Relaxed surfaces of BiTe3In4 (Pm-3m)

Miller indices refer to the conventional cell with roughly a = 6.2 Å. A slab's termination, or an adsorbate's site, needn't be the most stable one. Unless it was free, the lattice is the bulk crystal's, which may come from another functional.

A (100) slab (3 Bi, 12 In and 9 Te atoms), relaxed in r2SCAN+rVV10 with the first 8 atoms held:
24
Lattice="6.1931 0 0 0 6.1931 0 0 0 29.9429" pbc="T T F"
Bi 0 0 13.423
In 3.097 0 13.423
In 0 3.097 13.423
Te 3.097 3.097 13.423
In 0 0 16.52
Te 3.097 0 16.52
Te 0 3.097 16.52
In 3.097 3.097 16.52
Bi 0 0 7.176
Te 3.097 3.097 7.213
In 3.097 0 7.357
In 0 3.097 7.357
In 0 0 10.227
In 3.097 3.097 10.268
Te 3.097 0 10.356
Te 0 3.097 10.356
Bi 0 0 19.553
Te 3.097 3.097 19.636
In 3.097 0 19.824
In 0 3.097 19.824
In 0 0 22.598
In 3.097 3.097 22.653
Te 3.097 0 22.973
Te 0 3.097 22.973

A (310) slab (6 Bi, 24 In and 18 Te atoms), relaxed in r2SCAN+rVV10 with the first 20 atoms held:
48
Lattice="6.1931 0 0 0 19.5844 0 0 0 28.1691" pbc="T T F"
Te 0 5.875 12.126
In 3.097 5.875 12.126
Bi 0 15.668 12.126
In 3.097 15.668 12.126
In 0 2.938 13.105
Te 3.097 2.938 13.105
In 0 12.73 13.105
Te 3.097 12.73 13.105
Te 0 0 14.085
In 3.097 0 14.085
Bi 0 9.792 14.085
In 3.097 9.792 14.085
In 0 6.855 15.064
Te 3.097 6.855 15.064
In 0 16.647 15.064
Te 3.097 16.647 15.064
Bi 0 3.917 16.043
In 3.097 3.917 16.043
Te 0 13.709 16.043
In 3.097 13.709 16.043
Te 3.097 0.512 7.104
In 0 0.488 7.523
Te 0 17.144 8.003
In 3.097 17.415 8.354
Te 3.097 14.418 9.071
In 0 14.483 9.384
In 3.097 1.709 9.896
Te 0 11.577 9.978
Bi 0 1.991 10.181
In 3.097 11.691 10.331
Te 3.097 8.759 10.923
In 0 18.606 10.976
Te 3.097 18.524 11.138
In 0 8.778 11.264
In 0 0.985 16.886
Te 3.097 10.785 17.011
Te 3.097 0.993 17.109
In 0 10.649 17.165
In 3.097 17.612 17.902
Bi 0 17.658 17.94
Te 0 7.658 18.073
In 3.097 7.98 18.177
In 0 14.761 18.795
Te 3.097 14.794 19.012
In 3.097 11.713 19.888
Bi 0 11.976 19.921
In 0 9.033 20.726
Te 3.097 8.905 21.04

A (110) slab (3 Bi, 12 In and 9 Te atoms), relaxed in r2SCAN+rVV10:
24
Lattice="6.1931 0 0 0 8.7584 0 0 0 27.5976" pbc="T T F"
Te 3.097 6.691 7.163
In 0 6.578 7.664
In 3.097 4.559 9.279
Te 0 0.219 9.378
In 3.097 8.62 9.42
Bi 0 4.144 9.478
In 0 6.526 11.368
Te 3.097 2.191 11.645
Te 3.097 6.537 11.614
In 0 2.154 11.823
In 3.097 0.048 13.799
In 3.097 4.308 13.799
Te 0 4.498 13.799
Bi 0 8.569 13.799
In 0 2.154 15.774
Te 3.097 2.191 15.953
Te 3.097 6.537 15.984
In 0 6.526 16.23
Bi 0 4.144 18.12
Te 0 0.219 18.22
In 3.097 8.62 18.177
In 3.097 4.559 18.319
In 0 6.578 19.933
Te 3.097 6.691 20.434

A (210) slab (4 Bi, 16 In and 12 Te atoms), relaxed in r2SCAN+rVV10 with the first 12 atoms held:
32
Lattice="6.1931 0 0 0 13.8483 0 0 0 25.5386" pbc="T T F"
In 0 4.154 11.384
Te 3.097 4.154 11.384
Bi 0 11.079 11.384
In 3.097 11.079 11.384
Te 0 1.385 12.769
In 3.097 1.385 12.769
In 0 8.309 12.769
Te 3.097 8.309 12.769
Bi 0 5.539 14.154
In 3.097 5.539 14.154
In 0 12.463 14.154
Te 3.097 12.463 14.154
Te 0 12.25 7.059
In 3.097 12.209 7.423
Te 3.097 9.407 8.393
In 3.097 2.714 8.703
Bi 0 2.776 8.695
In 0 9.705 8.696
In 0 13.768 9.648
Te 0 6.809 9.863
Te 3.097 13.814 10.017
In 3.097 7.001 10.157
In 0 2.753 15.35
Te 3.097 2.825 15.498
Te 0 9.753 15.554
In 3.097 9.659 15.916
Bi 0 0.144 16.819
In 0 7 16.835
In 3.097 13.722 16.89
Te 3.097 6.908 16.954
In 0 11.277 18.186
Te 3.097 11.116 18.475
